Relaxed surfaces of Na2La2AlV2O10 (I4/mmm)

Miller indices refer to the conventional cell with roughly a = 3.8 Å, c = 28.1 Å. A slab's termination, or an adsorbate's site, needn't be the most stable one. Unless it was free, the lattice is the bulk crystal's, which may come from another functional.

A (001) slab (2 Al, 4 La, 4 Na, 20 O and 4 V atoms), relaxed in r2SCAN with the first 14 atoms held:
34
Lattice="3.7631 0 0 0 7.5599 0 0 0 27.0563" pbc="T T F"
O 0 0.001 11.628
La 1.882 1.891 11.625
O 0 3.781 11.628
La 1.882 5.671 11.625
Al 0 0.001 13.528
O 1.882 0.001 13.528
O 0 1.891 13.528
Al 0 3.781 13.528
O 1.882 3.781 13.528
O 0 5.671 13.528
O 0 0.001 15.428
La 1.882 1.891 15.431
O 0 3.781 15.428
La 1.882 5.671 15.431
O 0 0.001 7.81
O 0 3.781 7.81
Na 1.882 1.891 7.974
Na 1.882 5.671 7.974
V 0 0.001 9.483
V 0 3.781 9.483
O 1.882 0.001 9.744
O 1.882 3.781 9.744
O 0 1.891 9.757
O 0 5.671 9.757
O 1.882 0.001 17.313
O 0 1.891 17.3
O 1.882 3.781 17.313
O 0 5.671 17.3
V 0 0.001 17.573
V 0 3.781 17.573
Na 1.882 1.891 19.082
Na 1.882 5.671 19.082
O 0 0 19.246
O 0 3.78 19.246

A (211) slab (8 Al, 16 La, 16 Na, 80 O and 16 V atoms, net moment 4 μB), relaxed in r2SCAN with the first 48 atoms held:
136
Lattice="8.4447 0 0 -2.5301 13.6458 0 0 0 28.972" pbc="T T F"
O -0.823 12.062 12.14
V -0.823 9.937 12.272
O 3.399 10.193 12.256
O -0.823 8.261 12.375
Na -0.823 5.959 12.518
O 3.399 4.115 12.632
La 7.621 2.263 12.746
O 3.399 0.364 12.864
La 5.091 12.11 12.981
O 0.869 10.259 13.096
Na 5.091 8.415 13.209
O 5.091 6.113 13.352
O 0.869 4.181 13.471
V 5.091 4.436 13.455
O 5.091 2.312 13.587
O 0.869 0.416 13.704
Al 5.091 0.416 13.704
O 2.561 12.166 13.821
O -1.661 10.297 13.937
V 2.561 10.041 13.953
O 2.561 8.364 14.057
Na 2.561 6.063 14.199
O 6.783 4.219 14.313
La 2.561 2.367 14.427
O 6.783 0.468 14.545
La 0.031 12.214 14.662
O 4.253 10.363 14.777
Na 0.03 8.519 14.891
O 0.03 6.217 15.033
V 0.03 4.54 15.137
O 4.253 4.285 15.152
O 0.03 2.416 15.268
Al 0.03 0.52 15.385
O 4.253 0.52 15.385
O 5.945 12.27 15.503
V 5.945 10.145 15.634
O 1.722 10.401 15.618
O 5.945 8.468 15.738
Na 5.945 6.167 15.88
O 1.722 4.323 15.994
La 5.944 2.471 16.108
O 1.722 0.572 16.226
La 3.414 12.318 16.343
O -0.808 10.467 16.458
Na 3.414 8.623 16.572
O 3.414 6.321 16.714
O -0.808 4.389 16.834
V 3.414 4.644 16.818
O 3.019 4.782 7.445
O 1.964 9.825 7.388
O 3.068 1.865 8.128
La 3.206 11.77 8.126
Na 3.388 8.181 8.189
O -0.71 9.783 8.161
O 0.787 12.291 8.235
V 3.456 3.613 8.491
O -0.648 3.888 8.531
V 0.874 9.552 8.709
O 5.345 13.556 8.735
Al 3.479 0.251 8.828
O 4.884 10.174 8.824
Na 0.936 5.641 8.945
O 5.025 3.789 9.149
O 1.044 7.911 9.079
La 0.591 1.894 9.396
O 5.106 0.188 9.465
La -1.607 11.692 9.48
Na 6.923 8.155 9.796
O 2.466 10.259 9.791
O 2.45 3.843 9.89
V 6.901 4.177 9.94
O 6.676 5.844 10.001
O 2.435 0.247 10.248
Al 6.789 0.186 10.316
O 6.818 2.095 10.295
O 4.14 8.194 10.526
V 4.25 9.885 10.512
O 0.086 10.199 10.524
O 4.171 11.995 10.547
O -0.062 4.018 11.008
Na 4.389 5.895 10.975
La 4.377 2.173 11.219
O -0.02 0.298 11.275
O 5.909 10.121 11.299
Na 1.71 8.298 11.431
La 1.704 11.92 11.409
O 1.789 5.953 11.53
O 5.851 4.015 11.773
V 1.691 4.297 11.787
O 1.72 2.216 11.884
Al 1.688 0.307 12.011
O 5.894 0.352 12.022
Al 3.442 0.637 17.008
O 7.628 0.616 17.051
O 3.331 2.488 17.07
V 0.889 10.2 17.324
O 5.158 10.555 17.272
O 0.802 12.484 17.329
Na 0.73 6.287 17.41
O 0.821 8.542 17.493
La 0.768 2.591 17.681
O 5.08 4.412 17.83
O 5.079 0.722 17.884
La -1.781 12.33 17.925
Na 6.617 8.682 18.131
O 2.598 10.605 18.056
O 6.89 2.58 18.603
O 2.443 4.537 18.573
O 6.941 6.34 18.706
Al 6.772 0.675 18.761
V 6.726 4.622 18.771
O 4.164 12.466 18.759
O 4.212 8.703 19.022
Na 4.343 6.441 19.114
O 0.117 10.676 19.105
V 4.135 10.387 19.18
O 2.7 0.883 19.425
O 0.048 0.686 19.526
La 4.27 2.707 19.508
La 1.835 12.568 19.653
O 5.9 10.643 19.843
O 0.137 4.177 19.915
V 1.736 4.892 20.124
Na 1.75 8.852 20.1
O 1.628 6.56 20.347
O 5.78 0.954 20.4
O 5.94 4.257 20.378
Al 1.447 0.455 20.627
V -0.93 10.642 20.59
O 3.171 10.676 20.554
Na -0.661 6.95 20.806
O -0.573 12.413 20.979
O 2.752 4.078 21.147
La 7.494 2.343 21.221
O -0.457 9.207 21.305
O 0.92 1.486 21.895

A (211) slab (8 Al, 16 La, 16 Na, 80 O and 16 V atoms, net moment 0.1 μB), relaxed in r2SCAN with the first 48 atoms held:
136
Lattice="8.4447 0 0 -2.5301 13.6458 0 0 0 28.975" pbc="T T F"
Al 1.707 0.312 12.14
O 5.929 0.312 12.14
O -0.823 12.062 12.258
V -0.823 9.937 12.389
O 3.399 10.193 12.373
O -0.823 8.261 12.493
Na -0.823 5.959 12.635
O 3.399 4.115 12.749
La 7.621 2.263 12.864
O 3.399 0.364 12.981
La 5.091 12.11 13.099
O 0.869 10.259 13.213
Na 5.091 8.415 13.327
O 5.091 6.113 13.469
O 0.869 4.181 13.589
V 5.091 4.436 13.573
O 5.091 2.312 13.704
O 0.869 0.416 13.822
Al 5.091 0.416 13.822
O 2.561 12.166 13.939
V 2.561 10.041 14.07
O -1.661 10.297 14.054
O 2.561 8.364 14.174
Na 2.561 6.063 14.316
O 6.783 4.219 14.43
La 2.561 2.367 14.545
O 6.783 0.468 14.662
La 0.031 12.214 14.78
O 4.253 10.363 14.894
Na 0.03 8.519 15.008
O 0.03 6.217 15.15
O 4.253 4.285 15.27
V 0.03 4.54 15.254
O 0.03 2.416 15.386
Al 0.03 0.52 15.503
O 4.253 0.52 15.503
O 5.945 12.27 15.62
O 1.722 10.401 15.736
V 5.945 10.145 15.751
O 5.945 8.468 15.855
Na 5.945 6.167 15.997
O 1.722 4.323 16.111
La 5.944 2.471 16.226
O 1.722 0.572 16.343
La 3.414 12.318 16.461
O -0.808 10.467 16.575
Na 3.414 8.623 16.689
O 3.414 6.321 16.832
O 4.634 0.265 7.671
O 2.807 2.808 7.671
La 6.117 1.976 7.81
O -0.228 9.977 7.95
O 2.933 5.609 8.02
La 3.354 11.825 8.139
O -0.943 13.574 8.18
O -0.634 3.455 8.481
O 7.272 0.067 8.632
V 3.367 4.096 8.572
Al 0.72 13.505 8.642
Na 3.222 7.682 8.651
O 5.148 10.317 8.89
O 5.064 3.843 8.977
Na 0.7 5.637 9.126
V 0.849 9.547 9.144
O 1.185 11.876 9.119
O 2.648 9.779 9.208
O 0.815 7.874 9.278
La 0.96 1.935 9.382
La -1.57 11.705 9.5
O 6.847 5.815 9.929
Na 6.803 8.07 10.045
O 2.557 3.834 10.095
V 6.848 4.158 10.064
O 6.408 1.901 10.178
O 3.003 0.484 10.315
O 3.866 12.065 10.445
Al 6.868 0.176 10.467
V 4.322 9.823 10.544
O 0.079 10.049 10.641
O 4.358 8.126 10.653
O -0.028 3.799 11.023
O 0.108 0.204 11.112
Na 4.345 5.885 11.202
La 4.269 2.238 11.381
O 5.916 10.276 11.425
O 1.692 5.936 11.627
La 1.696 11.957 11.582
O 5.904 4.03 11.781
Na 1.696 8.213 11.85
V 1.665 4.281 11.903
O 1.698 2.155 11.975
O 7.638 4.347 16.835
V 3.476 4.636 16.97
O 7.637 0.573 17.145
O 3.383 2.533 17.07
Al 3.418 0.661 17.213
O 5.2 10.542 17.386
O 0.837 12.392 17.392
V 0.9 10.283 17.452
O 5.167 4.385 17.741
Na 0.853 6.301 17.696
O 0.787 8.637 17.723
O 5.142 0.654 17.912
La 0.795 2.669 17.886
La -1.79 12.413 18
O 2.649 10.553 18.193
O 6.785 6.486 18.297
Na 6.667 8.741 18.29
O 6.857 2.589 18.617
V 6.894 4.85 18.713
Al 6.838 0.718 18.916
O 2.689 4.464 18.94
O 4.199 12.422 18.874
O 2.751 0.859 19.066
O 0.074 4.606 19.219
O 4.393 8.776 19.231
Na 4.529 6.427 19.344
V 4.082 10.427 19.322
O 0.09 10.77 19.419
O 0.097 0.626 19.523
La 4.639 2.737 19.563
La 1.939 12.701 19.802
O 5.956 10.874 20.127
O 6.048 4.717 20.194
Al 1.556 0.844 20.38
O 5.702 0.844 20.408
V 2.157 4.238 20.676
O 3.157 10.655 20.712
O 1.436 2.563 20.842
V -0.931 11.137 20.792
Na 1.421 9.138 20.928
O -0.533 12.887 21.103
Na -0.617 4.009 21.423
O 3.622 4.043 21.416
O 1.33 5.411 21.47
O -0.46 10.111 21.962

A (103) slab (8 Al, 16 La, 16 Na, 80 O and 16 V atoms), relaxed in r2SCAN with the first 52 atoms held:
136
Lattice="3.7631 0 0 0 29.506 0 0 0 29.5985" pbc="T T F"
La 0 10.817 12.323
La 1.882 25.57 12.323
O 1.882 6.578 12.605
O 0 21.331 12.605
O 1.882 2.029 12.759
O 0 16.782 12.759
V 0 2.266 12.858
V 1.882 17.019 12.858
O 1.882 12.574 13.054
O 0 27.327 13.054
V 1.882 8.129 13.251
O 0 8.365 13.349
V 0 22.882 13.251
O 1.882 23.118 13.349
O 0 3.817 13.504
O 1.882 18.57 13.504
La 0 14.331 13.786
La 1.882 29.084 13.786
O 1.882 10.094 14.069
O 0 24.847 14.069
Na 0 5.946 14.39
Na 1.882 20.699 14.39
O 0 1.29 14.499
O 1.882 16.043 14.499
O 0 11.847 14.799
Al 1.882 11.847 14.799
Al 0 26.6 14.799
O 1.882 26.6 14.799
O 1.882 7.651 15.1
O 0 22.404 15.1
Na 1.882 2.996 15.209
Na 0 17.749 15.209
O 1.882 13.601 15.529
O 0 28.354 15.529
La 0 9.364 15.813
La 1.882 24.117 15.813
O 1.882 5.125 16.095
O 0 19.878 16.095
O 1.882 0.577 16.249
O 0 15.33 16.249
V 0 0.813 16.347
V 1.882 15.566 16.347
O 1.882 11.121 16.544
O 0 25.874 16.544
V 1.882 6.676 16.741
V 0 21.429 16.741
O 0 6.912 16.839
O 1.882 21.665 16.839
O 0 2.364 16.993
O 1.882 17.117 16.993
La 0 12.878 17.276
La 1.882 27.631 17.276
O 1.882 29.228 7.553
Al 0 0.086 7.91
Na 0 20.753 8.058
O 1.882 10.832 8.229
O 1.882 19.649 8.226
O 0 25.488 8.228
Na 1.882 6.041 8.309
O 1.882 16.823 8.419
O 0 1.711 8.536
La 1.882 26.834 8.91
O 0 5.19 9.049
La 0 12.241 9.006
O 1.882 8.102 9.127
O 1.882 3.365 9.221
V 1.882 18.275 9.205
O 0 22.715 9.199
V 0 3.501 9.27
O 0 28.667 9.415
O 1.882 14.007 9.483
V 1.882 9.691 9.627
O 0 18.42 9.605
V 0 24.316 9.663
O 0 9.941 9.863
O 1.882 24.579 9.865
La 1.882 1.069 10.325
La 0 15.819 10.289
O 1.882 11.588 10.661
O 0 26.319 10.652
Na 0 7.594 10.788
Na 1.882 22.343 10.882
O 0 2.908 10.981
O 1.882 17.53 10.994
Al 1.882 13.34 11.301
O 0 13.352 11.297
Al 0 28.041 11.296
O 1.882 28.101 11.27
O 1.882 9.129 11.607
O 0 23.877 11.616
O 0 0.349 11.89
Na 1.882 4.381 11.856
Na 0 19.084 11.9
O 1.882 15.09 11.977
O 0 23.357 17.621
Na 0 4.56 17.742
O 1.882 8.593 17.709
Na 1.882 19.363 17.699
O 1.882 14.571 17.982
O 0 29.319 17.992
O 0 10.347 18.329
Al 1.882 10.407 18.302
Al 0 25.108 18.297
O 1.882 25.096 18.301
O 1.882 6.034 18.617
O 0 20.917 18.604
Na 0 16.105 18.717
Na 1.882 1.348 18.81
O 1.882 12.129 18.947
O 0 26.859 18.938
La 0 7.873 19.274
La 1.882 22.629 19.309
O 0 13.869 19.733
O 1.882 28.507 19.735
V 1.882 14.132 19.935
O 1.882 20.027 19.993
V 0 28.757 19.972
O 0 24.441 20.115
O 1.882 9.781 20.184
V 1.882 5.44 20.328
O 0 5.576 20.378
O 1.882 15.733 20.4
V 0 20.172 20.393
O 0 0.84 20.471
O 1.882 3.751 20.547
La 1.882 26.207 20.593
La 0 11.614 20.689
O 1.882 7.231 21.062
O 0 21.625 21.179
Na 0 2.901 21.288
O 1.882 12.96 21.371
O 0 18.799 21.373
O 0 27.616 21.369
Na 1.882 17.694 21.541
Al 1.882 8.856 21.688
O 0 9.219 22.045

A (103) slab (4 Al, 8 La, 8 Na, 40 O and 8 V atoms, net moment 1.1 μB), relaxed in r2SCAN with the first 25 atoms held:
68
Lattice="3.7631 0 0 1.8815 14.753 0 0 0 29.2981" pbc="T T F"
O 1.882 8.031 12.305
O 1.882 3.482 12.459
V 3.763 3.719 12.557
O 1.882 14.027 12.754
V 1.882 9.581 12.951
O 3.763 9.818 13.049
O 3.763 5.27 13.203
La 1.882 1.031 13.486
O 1.882 11.546 13.769
Na 3.763 7.399 14.089
O 3.763 2.743 14.198
Al 1.882 13.3 14.499
O 3.763 13.3 14.499
O 1.882 9.104 14.799
Na 1.882 4.449 14.908
O 3.763 0.301 15.229
La 3.763 10.817 15.512
O 1.882 6.578 15.795
O 1.882 2.029 15.949
V 3.763 2.266 16.047
O 1.882 12.574 16.244
V 1.882 8.129 16.44
O 3.763 8.365 16.539
O 3.763 3.817 16.693
La 3.763 14.331 16.975
Na 1.911 7.485 7.771
O 1.884 12.227 7.933
O 3.801 6.394 8.032
O 3.738 3.502 8.158
La 3.764 13.655 8.719
V 3.623 4.97 8.939
O 1.884 9.494 8.858
O 3.78 0.674 9.176
O 1.901 5.099 9.295
V 1.883 11.097 9.327
O 3.764 11.35 9.572
La 1.797 2.486 9.962
O 1.88 13.016 10.36
Na 3.767 9.073 10.536
O 3.806 4.273 10.707
O 1.881 0.039 10.992
Al 3.759 0.019 11.003
O 1.882 10.571 11.312
Na 1.869 5.786 11.607
O 3.76 1.791 11.658
La 3.763 12.224 12.042
O 1.879 10.074 17.386
Na 3.735 5.966 17.468
O 3.763 1.288 17.692
O 3.762 11.807 18.04
Al 1.88 11.859 17.992
O 1.905 7.548 18.308
Na 1.895 2.958 18.472
O 1.881 13.594 18.627
La 3.74 9.299 18.985
O 1.883 0.554 19.396
V 3.768 0.806 19.627
O 1.936 5.078 19.725
O 1.884 11.319 19.9
V 1.77 6.779 19.967
O 3.77 2.368 20.157
O 3.791 6.902 20.255
La 3.765 13.028 20.353
O 1.891 8.744 20.627
Na 3.79 4.468 20.776
O 1.884 14.443 21.045
Al 1.879 10.312 21.354
O 3.764 10.675 21.72

A (101) slab (4 Al, 8 La, 8 Na, 40 O and 8 V atoms, net moment 0.1 μB), relaxed in r2SCAN with the first 30 atoms held:
68
Lattice="3.7631 0 0 1.8815 13.7503 0 0 0 30.3623" pbc="T T F"
O 3.763 0.779 12.081
La 3.763 12.644 12.342
O 1.882 10.807 12.597
Na 3.763 8.977 12.851
O 3.763 6.693 13.168
O 1.882 4.775 13.434
V 3.763 5.029 13.399
O 3.763 2.921 13.692
O 1.882 1.039 13.953
Al 3.763 1.039 13.953
O 1.882 12.908 14.214
V 1.882 10.799 14.506
O 3.763 11.053 14.471
O 1.882 9.135 14.737
Na 1.882 6.851 15.054
O 3.763 5.021 15.308
La 1.882 3.184 15.563
O 3.763 1.299 15.825
La 3.763 13.164 16.086
O 1.882 11.326 16.341
Na 3.763 9.497 16.595
O 3.763 7.212 16.912
V 3.763 5.548 17.143
O 1.882 5.295 17.178
O 3.763 3.44 17.436
O 1.882 1.558 17.697
Al 3.763 1.558 17.697
O 1.882 13.427 17.958
O 3.763 11.572 18.215
V 1.882 11.319 18.25
O 3.763 3.72 7.869
O 3.763 0.199 8.236
La 1.882 2.239 8.271
O 1.882 10.51 8.758
La 3.763 12.185 8.751
Na 3.763 8.469 9.246
O 3.763 6.181 9.404
V 3.763 4.532 9.535
O 1.882 4.208 9.677
O 3.763 2.348 9.998
O 1.882 0.497 10.167
Al 3.763 0.528 10.221
O 1.882 12.433 10.5
V 1.882 10.311 10.662
O 3.763 10.587 10.656
O 1.882 8.632 10.855
Na 1.882 6.301 11.236
O 3.763 4.496 11.545
La 1.882 2.718 11.863
O 1.882 9.65 18.554
Na 1.882 7.305 18.701
O 3.763 5.688 19.091
La 1.882 3.657 19.363
O 3.763 1.872 19.551
La 3.763 13.734 19.922
O 1.882 11.846 20.088
Na 3.763 10.042 20.598
O 1.882 5.744 20.88
V 3.763 5.787 20.896
O 3.763 3.981 21.215
O 1.882 2.11 21.377
Al 3.763 2.054 21.379
O 3.763 7.372 21.599
O 3.763 0.219 21.652
V 1.882 11.996 21.871
O 3.763 12.166 21.938
O 1.882 10.362 22.313
Na 1.882 8.079 22.522
